Relaxed structures: Fm-3m CsH(111) on Fm-3m CaF2(111)

6 cells of CsH(111) on 8 of CaF2(111), with [11-2] along [10-1]; the film is strained by −0.8% and −0.8% in the plane and +0.6% along its normal. The learned potential PET-MAD placed the film on the substrate, for up to three pairs of terminations. DFT then relaxed up to 6 Å on each side of the interface, with the rest of the substrate held and the rest of the film rigid, and the same atoms of each slab alone.

The interface (48 Ca, 30 Cs, 96 F and 30 H atoms), relaxed in r2SCAN+rVV10:
204
Lattice="7.6747 0 0 0 13.293 0 0 0 51.2" pbc="T T F"
F 0.004 0.002 6.644
F 3.842 0.002 6.644
F 1.923 3.325 6.644
F 5.76 3.325 6.644
F 0.004 6.649 6.644
F 3.842 6.649 6.644
F 1.923 9.972 6.644
F 5.76 9.972 6.644
Ca 1.921 1.106 7.453
Ca 5.758 1.106 7.453
Ca 0.002 4.429 7.453
Ca 3.839 4.429 7.453
Ca 1.921 7.753 7.453
Ca 5.758 7.753 7.453
Ca 0.002 11.076 7.453
Ca 3.839 11.076 7.453
F 0.004 2.216 8.244
F 3.842 2.216 8.244
F 1.923 5.539 8.244
F 5.761 5.539 8.244
F 0.004 8.862 8.244
F 3.842 8.862 8.244
F 1.923 12.185 8.244
F 5.761 12.185 8.244
F 1.919 1.107 9.786
F 5.757 1.107 9.786
F 0 4.431 9.786
F 3.838 4.431 9.786
F 1.919 7.754 9.786
F 5.757 7.754 9.786
F 0 11.077 9.786
F 3.838 11.077 9.786
Ca 3.834 2.215 10.57
Ca 7.671 2.215 10.57
Ca 1.915 5.538 10.57
Ca 5.752 5.538 10.57
Ca 3.834 8.861 10.57
Ca 7.671 8.861 10.57
Ca 1.915 12.185 10.57
Ca 5.752 12.185 10.57
F 1.919 3.322 11.358
F 5.756 3.322 11.358
F 0 6.645 11.358
F 3.838 6.645 11.358
F 1.919 9.968 11.358
F 5.756 9.968 11.358
F 0 13.291 11.358
F 3.838 13.291 11.358
F 0 2.216 12.93
F 3.837 2.216 12.93
F 1.919 5.539 12.93
F 5.756 5.539 12.93
F 0 8.862 12.93
F 3.837 8.862 12.93
F 1.919 12.185 12.93
F 5.756 12.185 12.93
Ca 0 0 13.713
Ca 3.837 0 13.713
Ca 1.919 3.323 13.713
Ca 5.756 3.323 13.713
Ca 0 6.647 13.713
Ca 3.837 6.647 13.713
Ca 1.919 9.97 13.713
Ca 5.756 9.97 13.713
F 1.919 1.108 14.496
F 5.756 1.108 14.496
F 0 4.431 14.496
F 3.837 4.431 14.496
F 1.919 7.754 14.496
F 5.756 7.754 14.496
F 0 11.077 14.496
F 3.837 11.077 14.496
F 0 0 16.063
F 3.837 0 16.063
F 1.919 3.323 16.063
F 5.756 3.323 16.063
F 0 6.647 16.063
F 3.837 6.647 16.063
F 1.919 9.97 16.063
F 5.756 9.97 16.063
Ca 1.919 1.108 16.846
Ca 5.756 1.108 16.846
Ca 0 4.431 16.846
Ca 3.837 4.431 16.846
Ca 1.919 7.754 16.846
Ca 5.756 7.754 16.846
Ca 0 11.077 16.846
Ca 3.837 11.077 16.846
F 0 2.216 17.629
F 3.837 2.216 17.629
F 1.919 5.539 17.629
F 5.756 5.539 17.629
F 0 8.862 17.629
F 3.837 8.862 17.629
F 1.919 12.185 17.629
F 5.756 12.185 17.629
F 1.916 1.107 19.195
F 5.76 1.11 19.198
F 0.001 4.428 19.195
F 3.837 4.429 19.199
F 1.916 7.753 19.194
F 5.759 7.753 19.196
F 0.003 11.079 19.192
F 3.834 11.08 19.197
Ca 0.004 2.21 19.983
Ca 3.835 2.22 19.975
Ca 1.914 5.533 19.977
Ca 5.761 5.54 19.973
Ca 0.003 8.857 19.974
Ca 3.834 8.867 19.967
Ca 1.913 12.184 19.975
Ca 5.762 12.19 19.971
F 3.833 6.651 20.748
F 5.761 9.975 20.747
F 3.834 0.005 20.753
F 1.914 3.318 20.775
F 5.764 3.325 20.765
F 0.004 6.639 20.773
F 1.912 9.967 20.77
F 0.004 13.289 20.78
F 0.002 2.199 22.327
F 3.841 2.23 22.308
F 1.93 5.522 22.311
F 5.742 5.551 22.307
F 7.657 8.847 22.306
F 3.85 8.881 22.292
F 1.929 12.179 22.312
F 5.747 12.19 22.302
Ca 1.914 3.323 23.121
Ca 5.767 3.324 23.085
Ca 0 6.644 23.116
Ca 3.829 6.659 23.055
Ca 1.907 9.969 23.103
Ca 5.767 9.97 23.063
Ca 0.006 13.287 23.132
Ca 3.834 13.288 23.06
F 1.934 7.758 23.817
F 1.955 1.103 23.891
F 5.729 1.104 23.906
F 3.857 4.44 23.935
F 7.659 4.438 23.861
F 5.721 7.756 23.927
F 3.852 11.069 23.924
F 7.662 11.069 23.851
Cs 4.662 9.893 26.847
Cs 4.382 1.079 26.878
Cs 4.697 5.549 26.856
H 5.793 3.256 28.163
H 5.786 12.184 28.164
H 5.891 7.729 28.305
H 2.444 5.494 28.504
H 2.438 9.98 28.503
H 2.322 1.092 28.702
Cs 7.357 1.08 30.004
Cs 7.456 5.499 29.997
Cs 7.45 9.962 29.988
Cs 3.501 7.736 30.343
Cs 3.494 3.316 30.377
Cs 3.493 12.152 30.375
H 0.903 3.312 32.003
H 4.872 5.53 32.034
H 0.918 7.731 31.978
H 4.87 9.94 32.036
H 0.904 12.15 32.002
H 4.848 1.087 32.056
Cs 2.246 1.087 33.835
Cs 6.083 3.302 33.835
Cs 2.246 5.517 33.835
Cs 6.083 7.733 33.835
Cs 2.246 9.948 33.835
Cs 6.083 12.164 33.835
H 7.363 1.087 35.668
H 3.525 3.302 35.668
H 7.363 5.517 35.668
H 3.525 7.733 35.668
H 7.363 9.948 35.668
H 3.525 12.164 35.668
Cs 4.804 1.087 37.501
Cs 0.967 3.302 37.501
Cs 4.804 5.517 37.501
Cs 0.967 7.733 37.501
Cs 4.804 9.948 37.501
Cs 0.967 12.164 37.501
H 6.01 3.313 39.287
H 6.01 7.744 39.287
H 6.01 12.175 39.287
H 2.337 1.084 39.358
H 2.337 5.515 39.358
H 2.337 9.946 39.358
Cs 7.41 1.106 40.953
Cs 7.41 5.537 40.953
Cs 7.41 9.968 40.953
Cs 3.471 3.298 41.397
Cs 3.471 7.729 41.397
Cs 3.471 12.16 41.397
H 0.808 3.343 42.745
H 0.808 7.774 42.745
H 0.808 12.205 42.745
H 5.151 1.081 43.186
H 5.151 5.512 43.186
H 5.151 9.943 43.186
Cs 6.431 3.296 44.544
Cs 6.431 7.727 44.544
Cs 6.431 12.158 44.544

The strained slab of Fm-3m CsH(111) alone (30 Cs and 30 H atoms), relaxed in r2SCAN+rVV10:
60
Lattice="7.6747 0 0 0 13.293 0 0 0 32" pbc="T T F"
Cs 4.505 1.032 7.179
Cs 4.567 5.461 7.162
Cs 4.5 9.885 7.183
H 5.793 3.243 8.492
H 5.797 7.686 8.491
H 5.771 12.111 8.484
H 2.435 5.547 8.905
H 2.411 1.11 8.954
H 2.412 9.976 8.962
Cs 7.426 1.061 10.326
Cs 7.45 5.496 10.317
Cs 7.424 9.928 10.324
Cs 3.536 3.321 10.742
Cs 3.54 7.739 10.744
Cs 3.529 12.18 10.758
H 0.926 3.296 12.317
H 0.925 7.719 12.316
H 0.918 12.155 12.326
H 4.904 1.105 12.408
H 4.913 5.529 12.403
H 4.903 9.958 12.408
Cs 2.286 1.098 14.2
Cs 6.123 3.313 14.2
Cs 2.286 5.529 14.2
Cs 6.123 7.744 14.2
Cs 2.286 9.96 14.2
Cs 6.123 12.175 14.2
H 7.402 1.098 16.033
H 3.565 3.313 16.033
H 7.402 5.529 16.033
H 3.565 7.744 16.033
H 7.402 9.96 16.033
H 3.565 12.175 16.033
Cs 4.844 1.098 17.866
Cs 1.007 3.313 17.866
Cs 4.844 5.529 17.866
Cs 1.007 7.744 17.866
Cs 4.844 9.96 17.866
Cs 1.007 12.175 17.866
H 2.377 1.095 19.723
H 6.05 3.324 19.652
H 2.377 5.526 19.723
H 6.05 7.755 19.652
H 2.377 9.957 19.723
H 6.05 12.186 19.652
Cs 7.45 1.117 21.318
Cs 7.45 5.548 21.318
Cs 7.45 9.979 21.318
Cs 3.511 3.309 21.762
Cs 3.511 7.74 21.762
Cs 3.511 12.171 21.762
H 0.848 3.355 23.11
H 0.848 7.786 23.11
H 0.848 12.217 23.11
H 5.191 1.092 23.551
H 5.191 5.523 23.551
H 5.191 9.954 23.551
Cs 6.471 3.307 24.909
Cs 6.471 7.738 24.909
Cs 6.471 12.169 24.909
